Relaxed surfaces of MgVO2 (R-3m)

Miller indices refer to the conventional cell with roughly a = 3.0 Å, c = 14.9 Å. A slab's termination, or an adsorbate's site, needn't be the most stable one. Unless it was free, the lattice is the bulk crystal's, which may come from another functional.

A (10-14) slab with OH added as an adsorbate (1 H, 20 Mg, 41 O and 20 V atoms, net moment 1 μB), relaxed in r2SCAN with the first 48 atoms held:
82
Lattice="6.7415 0 0 -1.5068 10.6763 0 0 0 23.1607" pbc="T T F"
O 0.023 0.007 6.004
O 2.64 5.345 6.004
V 2.07 0.683 6.113
O 4.152 1.299 6.127
Mg 6.087 1.998 6.117
O 1.29 2.678 6.062
O 5.425 3.967 6.138
Mg 0.661 4.663 6.114
V 4.688 6.021 6.113
O 0.028 6.638 6.127
Mg 1.963 7.336 6.117
O 3.907 8.016 6.062
O 1.3 9.305 6.138
Mg 3.279 10.002 6.114
V 3.319 3.292 6.188
V -0.805 8.63 6.188
V 2.811 5.326 8.142
V -1.313 10.664 8.142
O 2.232 0.627 8.224
Mg 4.179 1.298 8.207
O 6.121 1.977 8.207
Mg 5.487 3.969 8.197
O 0.733 4.66 8.165
O 4.849 5.965 8.224
Mg 0.055 6.636 8.207
O 1.997 7.316 8.207
Mg 1.363 9.307 8.197
O 3.351 9.998 8.165
V 1.411 2.624 8.259
O 3.497 3.284 8.269
V 4.028 7.962 8.259
O -0.627 8.622 8.269
Mg 2.233 0.624 10.33
O 4.173 1.302 10.319
Mg 3.542 3.293 10.33
O 5.525 3.984 10.267
V 0.869 4.644 10.287
O 2.91 5.283 10.342
Mg 4.85 5.962 10.33
O 0.049 6.64 10.319
Mg -0.583 8.631 10.33
O 1.401 9.322 10.267
V 3.487 9.982 10.287
O -1.214 10.621 10.342
V 6.214 1.941 10.374
O 1.558 2.601 10.394
V 2.09 7.279 10.374
O 4.175 7.94 10.394
O 2.239 0.622 12.439
O 3.59 3.302 12.386
V 5.674 3.957 12.402
O 4.847 5.96 12.44
O -0.536 8.641 12.4
V 1.529 9.337 12.428
O 3.568 9.944 12.449
Mg -1.226 10.63 12.448
V 4.276 1.262 12.509
O 6.347 1.925 12.494
Mg 1.597 2.606 12.454
O 0.964 4.605 12.455
Mg 2.902 5.286 12.455
V 0.144 6.598 12.518
O 2.212 7.287 12.494
Mg 4.207 7.957 12.468
O 1.68 2.56 14.482
V 3.755 3.268 14.466
Mg 0.992 4.576 14.543
O 2.921 5.277 14.53
Mg 2.28 7.256 14.548
O 4.254 7.958 14.53
V -0.39 8.644 14.491
O 1.643 9.269 14.535
O -1.202 10.613 14.498
O 4.426 1.227 14.631
Mg 6.424 1.907 14.563
O 5.797 3.896 14.592
V 5.002 5.898 14.552
O 0.311 6.58 14.65
Mg 3.603 9.933 14.552
V 2.36 0.525 14.659
O 2.22 0.523 16.516
H 3.006 0.841 16.974

A (10-14) slab (20 Mg, 40 O and 20 V atoms), relaxed in HSE06+D4 with the first 48 atoms held:
80
Lattice="6.7415 0 0 -1.5068 10.6763 0 0 0 23.1607" pbc="T T F"
O 0.023 0.007 6.004
O 2.64 5.345 6.004
V 2.07 0.683 6.113
O 4.152 1.299 6.127
Mg 6.087 1.998 6.117
O 1.29 2.678 6.062
O 5.425 3.967 6.138
Mg 0.661 4.663 6.114
V 4.688 6.021 6.113
O 0.028 6.638 6.127
Mg 1.963 7.336 6.117
O 3.907 8.016 6.062
O 1.3 9.305 6.138
Mg 3.279 10.002 6.114
V 3.319 3.292 6.188
V -0.805 8.63 6.188
V 2.811 5.326 8.142
V -1.313 10.664 8.142
O 2.232 0.627 8.224
Mg 4.179 1.298 8.207
O 6.121 1.977 8.207
Mg 5.487 3.969 8.197
O 0.733 4.66 8.165
O 4.849 5.965 8.224
Mg 0.055 6.636 8.207
O 1.997 7.316 8.207
Mg 1.363 9.307 8.197
O 3.351 9.998 8.165
V 1.411 2.624 8.259
O 3.497 3.284 8.269
V 4.028 7.962 8.259
O -0.627 8.622 8.269
Mg 2.233 0.624 10.33
O 4.173 1.302 10.319
Mg 3.542 3.293 10.33
O 5.525 3.984 10.267
V 0.869 4.644 10.287
O 2.91 5.283 10.342
Mg 4.85 5.962 10.33
O 0.049 6.64 10.319
Mg -0.583 8.631 10.33
O 1.401 9.322 10.267
V 3.487 9.982 10.287
O -1.214 10.621 10.342
V 6.214 1.941 10.374
O 1.558 2.601 10.394
V 2.09 7.279 10.374
O 4.175 7.94 10.394
O 2.228 0.624 12.427
Mg 1.585 2.619 12.45
O 3.574 3.305 12.39
V 5.653 3.963 12.393
O 0.946 4.613 12.436
Mg 2.893 5.291 12.44
O 4.845 5.962 12.427
Mg 4.202 7.958 12.45
O -0.551 8.644 12.39
V 1.529 9.301 12.393
O 3.563 9.951 12.436
Mg -1.231 10.629 12.44
V 4.266 1.268 12.489
O 6.338 1.93 12.478
V 0.141 6.607 12.489
O 2.214 7.268 12.478
V 2.347 0.588 14.535
Mg 6.378 1.938 14.509
O 1.615 2.633 14.513
V 3.709 3.306 14.475
Mg 0.952 4.604 14.504
O 2.893 5.302 14.524
V 4.964 5.926 14.535
Mg 2.254 7.276 14.509
O 4.232 7.971 14.513
V -0.415 8.644 14.475
Mg 3.57 9.943 14.504
O -1.231 10.64 14.524
O 4.402 1.255 14.623
O 5.746 3.923 14.568
O 0.278 6.593 14.623
O 1.622 9.262 14.568

A (10-14) slab with OH added as an adsorbate (1 H, 20 Mg, 41 O and 20 V atoms, net moment 1 μB), relaxed in HSE06+D4 with the first 48 atoms held:
82
Lattice="6.7415 0 0 -1.5068 10.6763 0 0 0 23.1607" pbc="T T F"
O 0.023 0.007 6.004
O 2.64 5.345 6.004
V 2.07 0.683 6.113
O 4.152 1.299 6.127
Mg 6.087 1.998 6.117
O 1.29 2.678 6.062
O 5.425 3.967 6.138
Mg 0.661 4.663 6.114
V 4.688 6.021 6.113
O 0.028 6.638 6.127
Mg 1.963 7.336 6.117
O 3.907 8.016 6.062
O 1.3 9.305 6.138
Mg 3.279 10.002 6.114
V 3.319 3.292 6.188
V -0.805 8.63 6.188
V 2.811 5.326 8.142
V -1.313 10.664 8.142
O 2.232 0.627 8.224
Mg 4.179 1.298 8.207
O 6.121 1.977 8.207
Mg 5.487 3.969 8.197
O 0.733 4.66 8.165
O 4.849 5.965 8.224
Mg 0.055 6.636 8.207
O 1.997 7.316 8.207
Mg 1.363 9.307 8.197
O 3.351 9.998 8.165
V 1.411 2.624 8.259
O 3.497 3.284 8.269
V 4.028 7.962 8.259
O -0.627 8.622 8.269
Mg 2.233 0.624 10.33
O 4.173 1.302 10.319
Mg 3.542 3.293 10.33
O 5.525 3.984 10.267
V 0.869 4.644 10.287
O 2.91 5.283 10.342
Mg 4.85 5.962 10.33
O 0.049 6.64 10.319
Mg -0.583 8.631 10.33
O 1.401 9.322 10.267
V 3.487 9.982 10.287
O -1.214 10.621 10.342
V 6.214 1.941 10.374
O 1.558 2.601 10.394
V 2.09 7.279 10.374
O 4.175 7.94 10.394
Mg 1.587 2.61 12.438
O 3.579 3.309 12.384
V 5.655 3.962 12.393
O 0.948 4.608 12.441
Mg 2.893 5.29 12.441
O 4.843 5.964 12.433
O -0.553 8.643 12.397
V 1.517 9.329 12.398
O 3.559 9.952 12.435
Mg -1.231 10.632 12.437
O 2.233 0.63 12.461
V 4.27 1.271 12.478
O 6.336 1.932 12.476
V 0.139 6.608 12.487
O 2.206 7.28 12.479
Mg 4.194 7.962 12.451
Mg 6.379 1.925 14.521
O 1.648 2.556 14.466
V 3.708 3.286 14.469
Mg 0.953 4.599 14.505
O 2.886 5.291 14.523
V 4.956 5.923 14.542
Mg 2.236 7.278 14.509
O 4.203 7.975 14.521
V -0.446 8.654 14.492
O 1.58 9.33 14.511
Mg 3.561 9.953 14.507
O -1.227 10.639 14.489
O 4.378 1.241 14.603
O 5.76 3.912 14.568
O 0.275 6.6 14.62
V 2.32 0.572 14.679
O 2.201 0.562 16.517
H 2.992 0.845 16.981
